Relaxed point defects in Ga2SiSe (I-42d)

Each is one defect in a periodic cell, named by the atoms that it adds and removes. Nearby atoms may have rearranged, and its site needn't be the most stable one. Unless it was free, the lattice is the bulk crystal's, which may come from another functional.

Cd in place of one Ga atom (CdGa23Se12Si12, charge -1), relaxed in r2SCAN:
48
Lattice="2.8397 -8.5192 -5.7399 2.8397 8.5192 -5.7399 8.5192 -2.8397 5.7399" pbc="T T T"
Si 5.675 -2.801 -8.626
Si 5.63 2.901 -8.552
Se 8.624 -0.089 -8.508
Ga 4.279 -4.087 -7.193
Ga 7.119 -1.583 -7.159
Ga 4.24 1.611 -7.148
Se 5.801 -5.575 -5.849
Si 2.85 -2.844 -5.74
Si 8.547 -2.832 -5.725
Se 5.679 0.009 -5.737
Se 5.652 5.717 -5.723
Cd 4.154 -7.08 -4.312
Ga 7.292 -4.254 -4.3
Ga 12.927 -4.247 -4.348
Ga 4.113 -1.416 -4.306
Ga 9.812 -1.406 -4.305
Ga 7.259 1.428 -4.314
Ga 4.091 4.281 -4.309
Si 8.518 -5.698 -2.855
Se 5.673 -2.858 -2.876
Se 11.359 -2.833 -2.866
Si 2.833 -0.008 -2.869
Si 8.513 -0.006 -2.876
Se 5.679 2.843 -2.899
Se 11.313 2.825 -2.907
Si 8.505 5.659 -2.902
Ga 9.916 -10.124 -1.468
Ga 1.374 -1.281 -1.461
Ga 4.263 1.286 -1.452
Ga 7.117 -6.99 -1.411
Ga 4.219 -4.402 -1.405
Ga 9.95 -4.417 -1.437
Ga 7.089 -1.28 -1.443
Ga 9.917 1.269 -1.435
Ga 7.099 4.407 -1.439
Si 11.312 5.647 -0.072
Se 8.551 -8.525 0.018
Si 5.683 -5.683 -0.023
Se 8.514 -2.845 0
Si 5.664 -0.011 -0.012
Si 11.324 0.009 0.02
Se 8.487 2.821 0.003
Ga 6.934 -4.272 1.42
Ga 4.403 -1.433 1.439
Ga 6.927 1.405 1.43
Ga 10.088 -7.081 1.467
Ga 10.073 -1.416 1.455
Se 8.5 0.001 2.869

Cd in place of one Ga atom (CdGa23Se12Si12, charge +1), relaxed in r2SCAN:
48
Lattice="2.8397 -8.5192 -5.7399 2.8397 8.5192 -5.7399 8.5192 -2.8397 5.7399" pbc="T T T"
Si 5.683 -2.803 -8.623
Se 8.649 -0.101 -8.469
Si 5.508 2.874 -8.516
Ga 4.303 -4.114 -7.199
Ga 7.114 -1.597 -7.146
Ga 4.218 1.476 -7.124
Se 5.807 -5.592 -5.827
Si 2.888 -2.845 -5.752
Si 14.043 -2.845 -5.779
Se 5.661 5.683 -5.752
Si 8.551 -2.84 -5.718
Se 5.688 -0.011 -5.718
Si 2.834 2.87 -5.727
Cd 4.256 -7.169 -4.321
Ga 7.313 -4.262 -4.29
Ga 12.872 -4.268 -4.3
Ga 4.125 -1.441 -4.288
Ga 9.791 -1.393 -4.306
Ga 7.26 1.441 -4.315
Ga 4.116 4.278 -4.306
Si 8.545 -5.707 -2.865
Se 5.693 -2.864 -2.876
Se 11.324 -2.851 -2.852
Si 2.888 0.028 -2.864
Si 8.52 0.013 -2.874
Se 5.706 2.872 -2.909
Ga 9.88 -10.063 -1.503
Ga 4.284 -4.435 -1.456
Ga 4.328 1.309 -1.463
Ga 7.156 -6.969 -1.41
Ga 9.942 -4.438 -1.423
Ga 7.113 -1.289 -1.441
Ga 1.461 -1.2 -1.416
Ga 9.937 1.289 -1.447
Ga 7.103 4.421 -1.441
Se 8.54 -8.517 0.018
Si 5.715 -5.693 -0.019
Se 8.542 -2.847 -0.005
Si 5.707 -0.002 -0.018
Se 8.506 2.833 -0.015
Ga 10.09 -7.073 1.39
Ga 6.967 -4.258 1.405
Ga 4.416 -1.425 1.4
Ga 10.099 -1.433 1.432
Ga 6.964 1.395 1.44
Si 5.677 -2.865 2.828
Se 8.534 -5.644 2.891
Se 8.541 -0.015 2.871

Cd in place of one Ga atom (CdGa23Se12Si12, atomic moments summing to 0.5 μB), relaxed in r2SCAN:
48
Lattice="2.8397 -8.5192 -5.7399 2.8397 8.5192 -5.7399 8.5192 -2.8397 5.7399" pbc="T T T"
Si 5.674 -2.807 -8.625
Se 8.625 -0.092 -8.491
Si 5.55 2.889 -8.527
Ga 4.279 -4.096 -7.196
Ga 7.111 -1.595 -7.152
Ga 4.217 1.528 -7.128
Se 5.796 -5.578 -5.837
Si 2.861 -2.837 -5.748
Si 8.546 -2.836 -5.722
Se 5.68 -0.004 -5.729
Se 11.37 0 -5.723
Se 5.651 5.692 -5.745
Cd 4.197 -7.119 -4.321
Ga 7.298 -4.254 -4.294
Ga 12.891 -4.267 -4.322
Ga 4.11 -1.42 -4.297
Ga 9.795 -1.401 -4.3
Ga 7.251 1.434 -4.313
Ga 4.094 4.277 -4.308
Si 8.525 -5.698 -2.859
Se 5.681 -2.851 -2.88
Se 11.34 -2.844 -2.864
Si 2.851 0.013 -2.865
Si 8.51 0.007 -2.876
Se 5.683 2.858 -2.903
Ga 9.888 -10.077 -1.492
Ga 4.287 1.297 -1.456
Ga 7.128 -6.974 -1.411
Ga 4.258 -4.411 -1.439
Ga 9.94 -4.421 -1.431
Ga 7.096 -1.276 -1.439
Ga 1.415 -1.234 -1.427
Ga 9.927 1.275 -1.442
Ga 7.098 4.411 -1.439
Si 11.231 5.662 -0.059
Si 5.69 -5.686 -0.02
Se 8.517 -2.846 -0.003
Si 5.675 -0.004 -0.013
Si 11.334 0.016 0.013
Se 8.493 2.821 -0.008
Ga 10.08 -7.078 1.415
Ga 6.946 -4.267 1.417
Ga 4.404 -1.431 1.42
Ga 10.079 -1.426 1.439
Ga 6.936 1.405 1.434
Si 5.666 -2.862 2.833
Se 8.512 -5.668 2.868
Se 8.516 -0.001 2.862
